Relaxed point defects in SnO (Pmn21)

Each is one defect in a periodic cell, named by the atoms that it adds and removes. Nearby atoms may have rearranged, and its site needn't be the most stable one. Unless it was free, the lattice is the bulk crystal's, which may come from another functional.

One interstitial Cl atom (ClO24Sn24, atomic moments summing to 0.7 μB), loosely relaxed in r2SCAN+rVV10:
49
Lattice="0 5.7569 -8.0022 0 5.7569 8.0022 9.9098 0 0" pbc="T T T"
O 0.017 5.123 -7.053
O 6.599 5.133 -7.057
O 3.309 5.145 -7.004
Sn 8.261 4.329 -6.015
Sn 1.659 4.386 -5.912
Sn 4.964 4.392 -5.913
O 1.626 6.277 -4.981
O 5.004 6.281 -4.967
O 8.264 6.111 -4.894
Sn 0.007 6.881 -3.783
Sn 3.312 6.974 -3.805
Sn 6.624 6.847 -3.748
O 3.311 4.956 -3.111
O 0.03 4.905 -2.979
O 6.598 4.857 -2.984
Sn 8.278 4.056 -2.028
Sn 1.712 4.326 -1.832
Sn 4.906 4.306 -1.836
O 1.779 6.388 -1.288
O 4.838 6.367 -1.286
O 8.263 6.087 -0.847
Sn 0.118 7.226 -0.258
Sn 6.495 7.217 -0.264
Sn 3.313 7.049 0.026
Sn 6.609 1.331 0.137
Sn 9.907 1.327 0.148
Sn 3.305 1.348 0.187
O 0.337 5.342 0.772
O 6.294 5.339 0.785
O 3.304 5.127 0.888
Sn 8.269 4.812 1.096
Sn 1.688 4.487 2.109
Sn 4.928 4.466 2.094
O 8.276 6.372 2.536
O 4.893 6.43 2.912
O 1.714 6.453 2.915
Cl 8.163 3.364 3.056
Sn 6.664 7.113 3.818
Sn 9.854 7.126 3.83
Sn 3.312 7.178 4.104
O 0.009 5.319 4.915
O 6.594 5.328 4.939
O 3.3 5.247 4.956
Sn 8.259 4.529 5.973
Sn 4.969 4.548 6.056
Sn 1.632 4.55 6.054
O 1.667 6.428 7.014
O 4.934 6.423 7.014
O 8.263 6.397 7.004

One interstitial S atom (O24SSn24, charge -2), loosely relaxed in r2SCAN+rVV10:
49
Lattice="0 5.7569 -8.0022 0 5.7569 8.0022 9.9098 0 0" pbc="T T T"
O 9.908 5.184 -7.135
Sn 8.226 4.418 -6.091
O 1.992 6.371 -5.614
O 4.852 6.323 -5.493
O 8.125 6.406 -5.368
Sn 0.039 7.2 -4.479
Sn 3.341 7.023 -4.16
Sn 6.497 7.187 -4.237
O 0.3 5.213 -3.72
O 6.422 5.212 -3.379
O 3.335 5.07 -3.291
Sn 8.313 4.711 -2.397
Sn 1.606 4.413 -2.258
S 8.443 7.318 -2.315
Sn 4.97 4.384 -2.11
Sn 1.604 10.189 -1.837
Sn 4.996 10.177 -1.833
O 1.643 6.231 -1.188
O 4.922 6.26 -1.153
O 8.269 0.834 -1.054
O 8.212 5.556 -0.238
Sn 3.264 6.935 0.002
Sn 0.002 6.953 0.009
Sn 0.029 1.44 0.073
Sn 6.561 1.391 0.079
Sn 6.55 6.923 0.082
Sn 3.303 1.255 0.171
O 3.345 10.663 0.552
O 6.589 10.842 0.716
O 3.298 5.111 1.01
O 0.302 5.201 1.162
O 6.247 5.158 1.162
Sn 8.24 4.451 1.68
Sn 1.676 10.125 1.915
Sn 4.943 10.092 1.861
Sn 1.754 4.422 2.305
Sn 4.806 4.407 2.331
O 8.231 6.291 2.827
O 1.758 6.392 3.134
O 4.86 6.371 3.168
Sn 9.86 7.052 3.992
Sn 6.65 7.036 4.057
Sn 3.302 7.108 4.357
O 6.656 5.134 4.984
O 9.887 5.169 4.96
O 3.292 5.116 5.105
Sn 8.277 4.559 6.221
O 1.62 6.415 6.933
O 4.982 6.413 6.878

One interstitial S atom (O24SSn24), loosely relaxed in r2SCAN+rVV10:
49
Lattice="0 5.7569 -8.0022 0 5.7569 8.0022 9.9098 0 0" pbc="T T T"
O 6.618 5.174 -7.075
O 9.902 5.178 -7.087
O 3.31 5.112 -7.049
Sn 8.264 4.347 -5.997
Sn 1.631 4.42 -5.943
Sn 4.982 4.416 -5.933
O 1.63 6.309 -5.019
O 4.977 6.311 -5.014
O 8.257 6.035 -4.782
Sn 3.302 6.996 -3.89
Sn 0.01 6.945 -3.803
Sn 6.601 6.929 -3.789
O 3.309 5.043 -3.064
O 0.051 4.967 -2.939
O 6.56 4.953 -2.939
Sn 8.263 4.335 -1.844
Sn 1.709 4.363 -1.82
Sn 4.9 4.356 -1.817
O 8.262 6.35 -1.087
O 1.716 6.39 -1.13
O 4.891 6.381 -1.123
Sn 0.049 7.283 -0.191
Sn 6.56 7.286 -0.198
Sn 0.043 1.294 -0.083
Sn 6.565 1.292 -0.065
Sn 3.319 1.235 -0.024
Sn 3.302 7.156 0.048
O 0.09 5.421 0.91
O 6.539 5.43 0.904
O 3.302 5.275 1.007
Sn 8.267 5.003 1.826
Sn 1.661 4.558 2.137
Sn 4.962 4.551 2.106
S 8.258 2.78 2.335
O 1.645 6.511 2.986
O 4.965 6.495 2.981
O 8.266 6.623 2.98
Sn 3.309 7.113 4.162
Sn 0.047 7.164 4.207
Sn 6.564 7.151 4.203
O 3.302 5.049 4.722
O 6.62 5.104 4.782
O 9.903 5.12 4.798
Sn 1.662 4.331 5.902
Sn 4.946 4.326 5.892
Sn 8.258 4.38 5.928
O 1.724 6.233 6.781
O 4.907 6.226 6.771
O 8.251 6.302 6.832

One interstitial S atom (O24SSn24, charge +2), loosely relaxed in r2SCAN+rVV10:
49
Lattice="0 5.7569 -8.0022 0 5.7569 8.0022 9.9098 0 0" pbc="T T T"
O 6.7 5.548 -6.748
Sn 1.719 4.471 -5.919
O 8.711 6.043 -5.156
O 4.82 6.304 -5.148
O 1.764 6.391 -5.065
Sn 6.793 6.525 -4.82
Sn 0.16 6.974 -3.806
Sn 3.371 7.079 -3.844
O 6.682 5.226 -3.288
O 3.328 5.086 -3.084
O 0.116 4.994 -3.025
Sn 5.035 4.436 -2.072
Sn 8.274 4.376 -2.082
Sn 1.745 4.312 -1.876
O 1.652 0.805 -1.09
O 1.641 6.294 -1.098
O 4.952 6.325 -1.133
O 8.252 6.269 -1.097
O 8.302 0.774 -0.963
O 4.969 0.791 -0.935
Sn 6.644 1.655 -0.085
Sn 0 7.006 -0.003
Sn 3.282 7.043 0.029
Sn 6.583 7.045 -0.041
Sn 0.055 1.401 0.167
Sn 3.265 1.459 0.15
O 0.199 10.876 0.727
O 6.525 5.042 0.845
O 3.257 10.937 0.794
O 9.872 4.968 0.903
O 3.195 5.12 0.884
Sn 8.465 9.987 1.673
Sn 8.166 4.46 1.828
Sn 4.888 10.127 1.808
Sn 4.808 4.344 2.027
Sn 1.65 4.367 2.144
O 8.236 6.19 2.869
O 1.614 6.325 2.928
O 4.929 6.29 2.865
S 7.297 3.09 3.687
Sn 6.585 7.148 3.859
Sn 9.875 7.048 4.023
Sn 3.295 7.099 4.002
O 9.88 5.196 5.018
O 3.322 5.253 5.016
O 6.606 5.494 5.131
Sn 4.971 4.624 6.14
Sn 1.654 4.547 6.199
Sn 8.235 4.593 6.158

One interstitial S atom (O24SSn24, charge -1, atomic moments summing to 0.7 μB), loosely relaxed in r2SCAN+rVV10:
49
Lattice="0 5.7569 -8.0022 0 5.7569 8.0022 9.9098 0 0" pbc="T T T"
Sn 8.246 4.458 -6.031
O 1.841 6.213 -5.431
O 4.853 6.236 -5.435
O 8.198 6.438 -5.279
Sn 0.059 7.19 -4.279
Sn 3.322 7 -4.159
Sn 6.506 7.174 -4.175
O 0.029 5.299 -3.262
O 3.317 5.112 -3.173
O 6.575 5.267 -3.219
Sn 8.271 4.356 -2.265
S 8.342 8.074 -2.287
Sn 4.993 4.44 -2.057
Sn 1.614 4.461 -2.092
O 1.649 6.313 -1.111
O 4.955 6.315 -1.113
O 8.262 0.961 -1.03
O 8.251 5.752 -0.725
Sn 6.643 6.94 0.022
Sn 3.301 6.999 0.037
Sn 9.865 6.968 0
Sn 3.304 1.285 0.15
Sn 0.043 1.447 0.164
Sn 6.558 1.42 0.178
O 3.309 10.696 0.567
O 6.631 10.855 0.751
O 9.877 10.903 0.796
O 3.315 5.102 0.925
O 0.126 5.102 1.073
O 6.473 5.086 1.07
Sn 1.66 10.049 1.821
Sn 4.943 10.056 1.825
Sn 8.258 4.409 1.996
Sn 1.724 4.409 2.168
Sn 4.882 4.396 2.181
O 8.255 6.351 2.874
O 1.722 6.38 2.981
O 4.882 6.366 2.993
Sn 6.594 7.146 3.941
Sn 0.007 7.151 3.932
Sn 3.3 7.128 4.156
O 3.299 5.207 5.05
O 6.634 5.274 4.951
O 9.895 5.289 4.968
Sn 1.624 4.511 6.136
Sn 4.988 4.504 6.123
Sn 8.258 4.761 6.139
O 4.983 6.463 6.942
O 1.62 6.477 6.952

One interstitial S atom (O24SSn24, charge +1, atomic moments summing to 0.8 μB), loosely relaxed in r2SCAN+rVV10:
49
Lattice="0 5.7569 -8.0022 0 5.7569 8.0022 9.9098 0 0" pbc="T T T"
O 6.655 5.553 -6.696
Sn 1.695 4.479 -5.877
O 8.62 6.123 -5.126
O 4.74 6.194 -5.109
O 1.71 6.397 -5.015
Sn 6.689 6.532 -4.699
Sn 0.082 7.032 -3.813
Sn 3.333 7.067 -3.83
O 6.651 5.1 -3.277
O 0.079 5.045 -3.029
O 3.306 5.077 -3.041
Sn 5.006 4.42 -2.019
Sn 8.276 4.397 -2.035
Sn 1.702 4.384 -1.839
O 8.259 6.342 -1.169
O 1.663 6.421 -1.208
O 4.998 6.368 -1.181
O 4.972 0.742 -0.903
O 8.313 0.737 -0.91
Sn 0.015 7.095 -0.06
Sn 3.318 7.118 -0.055
Sn 6.645 1.619 -0.039
Sn 6.622 7.045 -0.031
Sn 0.093 1.419 0.126
Sn 3.265 1.422 0.135
O 6.61 5.076 0.837
O 0.069 5.15 0.797
O 3.238 5.189 0.758
O 0.193 10.918 0.789
O 3.217 10.917 0.813
Sn 8.434 10.06 1.725
Sn 8.295 4.343 1.813
Sn 4.868 10.087 1.798
Sn 4.877 4.329 1.887
Sn 1.687 4.419 1.999
O 8.292 6.13 2.87
O 4.963 6.21 2.861
O 1.676 6.315 2.938
Sn 6.637 7.093 3.81
S 6.852 3.044 3.936
Sn 3.357 7.045 4.007
Sn 9.904 7.014 4.004
O 3.372 5.195 5.015
O 9.904 5.172 5.021
O 6.64 5.519 5.174
Sn 5.018 4.579 6.147
Sn 1.687 4.514 6.176
Sn 8.261 4.553 6.153
O 1.678 6.52 6.866

One interstitial Co atom (CoO24Sn24, charge +3, atomic moments summing to 1.8 μB), loosely relaxed in r2SCAN+rVV10:
49
Lattice="0 5.7569 -8.0022 0 5.7569 8.0022 9.9098 0 0" pbc="T T T"
O 0.005 5.275 -7.019
O 6.572 5.267 -7.01
O 3.287 5.412 -6.912
Sn 8.248 4.497 -5.978
Sn 1.64 4.584 -5.886
Sn 4.931 4.584 -5.88
O 8.243 6.406 -5.017
O 1.584 6.512 -4.914
O 5 6.517 -4.914
Sn 6.656 6.998 -3.784
Sn 9.836 7.003 -3.787
Sn 3.29 7.122 -3.798
O 6.583 4.994 -3.149
O 9.907 4.995 -3.146
O 3.292 5.099 -3.148
Sn 8.244 4.172 -2.113
Sn 1.666 4.297 -2.033
Sn 4.913 4.298 -2.032
Co 8.24 7.928 -1.879
O 8.238 6.09 -1.154
O 1.669 6.238 -1.152
O 4.917 6.234 -1.147
Sn 3.284 1.415 -0.061
Sn 6.593 1.355 -0.013
Sn 9.888 1.36 -0.019
Sn 0.033 6.944 -0.049
Sn 6.541 6.945 -0.024
Sn 3.292 7.001 0.003
O 0.003 5.103 0.892
O 3.292 5.093 0.9
O 6.573 5.091 0.898
Sn 8.245 4.407 2.019
Sn 1.653 4.425 2.059
Sn 4.926 4.418 2.066
O 1.642 6.444 2.755
O 4.93 6.439 2.76
O 8.248 6.41 2.756
Sn 6.586 7.205 3.832
Sn 9.901 7.202 3.849
Sn 3.285 7.174 3.884
O 0.007 5.276 4.777
O 3.286 5.267 4.809
O 6.57 5.289 4.778
Sn 8.241 4.586 5.764
Sn 1.645 4.497 5.927
Sn 4.928 4.5 5.916
O 8.24 6.279 6.899
O 1.643 6.361 6.898
O 4.928 6.353 6.906

One interstitial Co atom (CoO24Sn24, charge +1, atomic moments summing to 1.9 μB), loosely relaxed in r2SCAN+rVV10:
49
Lattice="0 5.7569 -8.0022 0 5.7569 8.0022 9.9098 0 0" pbc="T T T"
O 0.02 5.186 -7.128
O 6.586 5.186 -7.125
O 3.303 5.27 -7.025
Sn 8.259 4.425 -6.059
Sn 1.654 4.492 -5.956
Sn 4.952 4.494 -5.951
O 8.259 6.344 -5.142
O 1.599 6.435 -5.029
O 5.007 6.439 -5.028
Sn 6.664 6.992 -3.905
Sn 9.855 6.992 -3.905
Sn 3.302 7.08 -3.877
O 6.616 5.016 -3.163
O 9.908 5.015 -3.164
O 3.307 5.075 -3.178
Sn 8.262 4.246 -2.055
Sn 1.674 4.329 -2.017
Sn 4.939 4.325 -2.021
Co 8.256 7.962 -2.043
O 1.672 6.275 -1.155
O 4.94 6.27 -1.155
O 8.265 6.185 -1.108
Sn 0.016 1.369 0.032
Sn 3.304 1.408 0.024
Sn 6.59 1.369 0.034
Sn 0.063 6.972 0.03
Sn 3.307 7.002 0.011
Sn 6.55 6.975 0.021
O 0.024 5.069 0.89
O 3.305 5.071 0.886
O 6.587 5.077 0.888
Sn 8.259 4.399 2.037
Sn 1.67 4.41 2.08
Sn 4.943 4.412 2.077
O 1.664 6.429 2.774
O 4.943 6.43 2.773
O 8.259 6.4 2.784
Sn 0.014 7.204 3.865
Sn 3.304 7.154 3.935
Sn 6.594 7.204 3.865
O 3.306 5.231 4.823
O 0.031 5.304 4.813
O 6.578 5.305 4.816
Sn 8.26 4.642 5.841
Sn 1.661 4.517 5.979
Sn 4.949 4.518 5.983
O 1.666 6.425 6.886
O 4.941 6.426 6.886
O 8.257 6.405 6.885

One interstitial Co atom (CoO24Sn24, charge -1), loosely relaxed in r2SCAN+rVV10:
49
Lattice="0 5.7569 -8.0022 0 5.7569 8.0022 9.9098 0 0" pbc="T T T"
O 0.034 5.108 -7.087
O 6.598 5.128 -7.083
O 3.327 5.167 -7.025
Sn 8.27 4.42 -5.965
Sn 1.673 4.439 -5.89
Sn 4.979 4.449 -5.874
O 8.269 6.371 -5.143
O 1.611 6.394 -5.036
O 4.984 6.411 -5.017
Sn 6.684 7.041 -3.864
Sn 9.851 7.043 -3.851
Sn 3.29 7.073 -3.878
O 6.609 5.009 -3.189
O 9.904 5.008 -3.172
O 3.301 5.06 -3.168
Sn 8.253 4.26 -2.054
Sn 1.652 4.412 -1.964
Sn 4.949 4.409 -1.973
Co 8.248 7.82 -2.011
O 1.701 6.404 -1.279
O 4.896 6.392 -1.265
O 8.241 6.119 -1.087
Sn 6.537 7.242 -0.137
Sn 0.057 7.254 -0.134
Sn 6.634 1.277 0.02
Sn 9.902 1.266 0.031
Sn 3.295 7.115 -0.028
Sn 3.317 1.326 0.085
O 0.057 5.242 0.799
O 3.29 5.174 0.821
O 6.541 5.249 0.828
Sn 8.259 4.51 1.822
Sn 1.638 4.485 1.972
Sn 4.954 4.49 1.978
O 8.26 6.378 2.849
O 1.697 6.405 2.866
O 4.902 6.416 2.861
Sn 0.015 7.15 3.91
Sn 6.592 7.149 3.909
Sn 3.3 7.111 4.046
O 0.056 5.243 4.843
O 6.556 5.242 4.838
O 3.303 5.17 4.886
Sn 8.26 4.468 5.776
Sn 1.658 4.449 6.012
Sn 4.955 4.454 6.01
O 8.267 6.237 6.885
O 1.68 6.36 6.933
O 4.946 6.366 6.921

One interstitial Co atom (CoO24Sn24, atomic moments summing to 1.1 μB), loosely relaxed in r2SCAN+rVV10:
49
Lattice="0 5.7569 -8.0022 0 5.7569 8.0022 9.9098 0 0" pbc="T T T"
O 6.59 5.139 -7.136
O 3.318 5.197 -7.052
Sn 8.262 4.422 -6.029
Sn 1.659 4.457 -5.945
Sn 4.968 4.45 -5.939
O 8.26 6.362 -5.174
O 1.608 6.4 -5.071
O 4.998 6.418 -5.052
Sn 6.658 7.009 -3.926
Sn 9.85 7.036 -3.912
Sn 3.285 7.082 -3.911
O -0.001 5.036 -3.177
O 3.308 5.091 -3.168
O 6.625 5.037 -3.145
Sn 8.279 4.288 -2.034
Sn 1.664 4.385 -2.004
Sn 4.952 4.414 -1.969
Co 8.163 7.875 -2.041
O 1.669 6.34 -1.179
O 4.906 6.389 -1.214
O 8.324 6.197 -1.085
Sn 6.53 7.215 -0.066
Sn 6.613 1.319 0.022
Sn 9.908 1.316 0.033
Sn 0.074 7.036 0.043
Sn 3.306 7.063 0.011
Sn 3.31 1.365 0.052
O 6.581 5.195 0.827
O 0.057 5.1 0.868
O 3.305 5.115 0.852
O 0.023 10.884 0.862
Sn 8.234 4.442 1.943
Sn 4.98 4.457 1.995
Sn 1.682 4.42 2.054
O 1.672 6.398 2.829
O 4.917 6.403 2.84
O 8.272 6.38 2.823
Sn 0.013 7.154 3.922
Sn 6.595 7.173 3.885
Sn 3.297 7.115 4.006
O 6.566 5.274 4.833
O 3.29 5.185 4.871
O 0.044 5.253 4.853
Sn 8.248 4.538 5.825
Sn 1.654 4.474 6.029
Sn 4.954 4.486 6.002
O 8.26 6.324 6.875
O 1.671 6.402 6.91
O 4.941 6.408 6.893

One interstitial Co atom (CoO24Sn24, charge +2, atomic moments summing to 1 μB), loosely relaxed in r2SCAN+rVV10:
49
Lattice="0 5.7569 -8.0022 0 5.7569 8.0022 9.9098 0 0" pbc="T T T"
O 0.004 5.271 -7.054
O 3.289 5.342 -6.964
O 6.572 5.258 -7.043
Sn 8.248 4.497 -6.008
Sn 1.643 4.558 -5.904
Sn 4.93 4.56 -5.889
O 8.241 6.404 -5.04
O 1.577 6.502 -4.958
O 5.007 6.51 -4.954
Sn 6.647 7.003 -3.807
Sn 9.845 7.009 -3.814
Sn 3.288 7.117 -3.804
O 6.585 5.005 -3.157
O 9.901 5.005 -3.158
O 3.295 5.077 -3.184
Sn 8.242 4.181 -2.124
Sn 1.675 4.296 -2.037
Sn 4.906 4.306 -2.02
Co 8.242 7.929 -1.892
O 8.236 6.095 -1.156
O 1.669 6.249 -1.163
O 4.915 6.256 -1.151
Sn 0.04 6.944 -0.058
Sn 3.289 1.435 0.013
Sn 6.585 1.373 -0.005
Sn 9.899 1.381 -0.021
Sn 6.532 6.949 -0.019
Sn 3.289 6.994 0.028
O 0 5.11 0.897
O 3.292 5.067 0.897
O 6.573 5.092 0.899
Sn 8.243 4.408 2.019
Sn 1.655 4.417 2.081
Sn 4.923 4.412 2.092
O 1.643 6.439 2.765
O 4.929 6.438 2.767
O 8.243 6.4 2.781
Sn 0.001 7.194 3.862
Sn 3.286 7.154 3.936
Sn 6.573 7.197 3.858
O 3.29 5.221 4.809
O 0.011 5.273 4.798
O 6.564 5.282 4.798
Sn 8.24 4.593 5.779
Sn 1.658 4.512 5.985
Sn 4.921 4.514 5.986
O 8.24 6.302 6.895
O 1.652 6.417 6.882
O 4.927 6.417 6.887

One interstitial F atom (FO24Sn24, charge -1), loosely relaxed in r2SCAN+rVV10:
49
Lattice="0 5.7569 -8.0022 0 5.7569 8.0022 9.9098 0 0" pbc="T T T"
Sn 8.263 4.465 -5.963
O 1.809 6.248 -5.409
O 4.841 6.258 -5.397
O 8.25 6.462 -5.255
Sn 3.314 7.048 -4.175
Sn 0.086 7.212 -4.23
Sn 6.533 7.21 -4.2
O 0.02 5.343 -3.197
O 6.599 5.334 -3.185
O 3.315 5.191 -3.13
F 8.293 7.996 -2.969
Sn 1.624 4.504 -2.06
Sn 8.267 4.52 -2.137
Sn 4.998 4.504 -2.043
Sn 1.626 10.092 -1.922
Sn 4.976 10.093 -1.922
Sn 8.254 10.128 -1.753
O 1.638 6.353 -1.051
O 4.968 6.363 -1.054
O 8.249 6.219 -0.913
Sn 0.02 1.329 0.035
Sn 6.59 1.325 0.034
Sn 3.304 1.204 0.051
Sn 3.302 7.05 0.069
Sn 6.609 7.021 0.127
Sn 9.898 7.026 0.114
O 3.315 10.669 0.632
O 6.631 10.849 0.826
O 9.897 10.859 0.842
O 3.305 5.12 0.906
O 0.029 5.094 0.98
O 6.568 5.089 0.985
Sn 1.67 10.062 1.897
Sn 4.956 10.07 1.9
Sn 1.681 4.356 2.061
Sn 4.918 4.356 2.065
Sn 8.254 4.373 2.069
O 8.257 6.303 2.936
O 1.658 6.274 2.982
O 4.938 6.271 2.99
Sn 3.297 6.996 4.126
Sn 6.609 6.967 4.118
Sn 9.9 6.971 4.118
O 6.653 5.02 4.946
O 3.299 5.039 4.961
O 9.862 5.023 4.954
O 1.625 6.319 6.868
O 4.981 6.321 6.862
O 8.262 6.477 6.887

One interstitial F atom (FO24Sn24, charge +1), loosely relaxed in r2SCAN+rVV10:
49
Lattice="0 5.7569 -8.0022 0 5.7569 8.0022 9.9098 0 0" pbc="T T T"
O 6.633 5.443 -6.615
Sn 1.687 4.513 -5.858
O 4.718 6.234 -5.075
O 8.55 6.256 -5.085
O 1.679 6.411 -4.958
Sn 6.635 6.444 -4.631
Sn 0.056 7.071 -3.76
Sn 3.306 7.073 -3.763
F 6.623 8.15 -3.695
O 6.64 5.073 -3.176
O 0.052 5.086 -2.985
O 3.314 5.089 -2.975
Sn 4.992 4.432 -1.893
Sn 8.285 4.419 -1.905
Sn 1.683 4.392 -1.811
O 1.686 6.402 -1.095
O 5 6.404 -1.124
O 8.289 6.385 -1.125
Sn 0.041 1.352 0.032
Sn 3.323 1.357 0.033
Sn 6.644 1.477 -0.042
Sn 0.032 7.102 0.04
Sn 3.343 7.104 0.043
Sn 6.648 7.116 -0.006
O 0.145 10.905 0.839
O 3.227 10.908 0.831
O 0.05 5.154 0.872
O 3.344 5.154 0.863
O 6.647 5.177 0.868
Sn 4.812 10.034 1.857
Sn 8.461 10.046 1.865
Sn 1.7 4.448 2.042
Sn 4.999 4.452 2.024
Sn 8.299 4.455 2.026
O 4.983 6.412 2.844
O 8.31 6.419 2.841
O 1.695 6.404 2.879
Sn 0.043 7.117 4.014
Sn 3.345 7.114 4.019
Sn 6.647 7.126 3.964
O 0.014 5.195 4.895
O 3.363 5.192 4.906
O 6.643 5.222 4.869
Sn 5.015 4.445 5.993
Sn 8.276 4.428 5.971
Sn 1.687 4.49 6.052
O 1.683 6.452 6.845
O 5.03 6.344 6.987
O 8.247 6.311 7.001

One interstitial F atom (FO24Sn24, atomic moments summing to 0.8 μB), relaxed in r2SCAN+rVV10:
49
Lattice="0 5.7569 -8.0022 0 5.7569 8.0022 9.9098 0 0" pbc="T T T"
Sn 8.256 4.454 -6.033
O 1.773 6.289 -5.364
O 4.845 6.287 -5.382
O 8.235 6.453 -5.303
Sn 0.045 7.249 -4.331
Sn 6.531 7.236 -4.269
Sn 3.315 7.071 -4.151
O 0.017 5.447 -3.217
O 6.59 5.406 -3.2
O 3.313 5.203 -3.143
F 8.288 8 -2.987
Sn 8.266 4.57 -2.209
Sn 1.613 4.525 -2.098
Sn 4.997 4.508 -2.07
Sn 1.645 10.078 -1.903
Sn 4.973 10.079 -1.879
Sn 8.269 10.105 -1.755
O 1.641 6.339 -1.037
O 4.965 6.338 -1.037
O 8.254 6.187 -0.884
Sn 3.306 1.231 0.028
Sn 0.026 1.339 -0.02
Sn 6.593 1.33 0.002
Sn 3.305 7.039 0.08
Sn 6.602 6.996 0.134
Sn 9.908 7.006 0.116
O 3.304 10.707 0.654
O 0.001 10.889 0.823
O 6.609 10.86 0.801
O 3.308 5.105 0.93
O 0.039 5.085 1.026
O 6.565 5.07 1.025
Sn 1.663 10.094 1.901
Sn 4.943 10.088 1.904
Sn 1.697 4.347 2.076
Sn 4.909 4.34 2.096
Sn 8.257 4.344 2.07
O 1.67 6.232 3.02
O 4.953 6.237 3.024
O 8.258 6.246 2.978
Sn 0 6.942 4.122
Sn 6.613 6.939 4.141
Sn 3.311 6.972 4.16
O 3.313 5.01 4.979
O 6.656 5.001 5
O 9.873 5.008 4.987
O 1.64 6.322 6.844
O 4.973 6.33 6.852
O 8.264 6.446 6.878
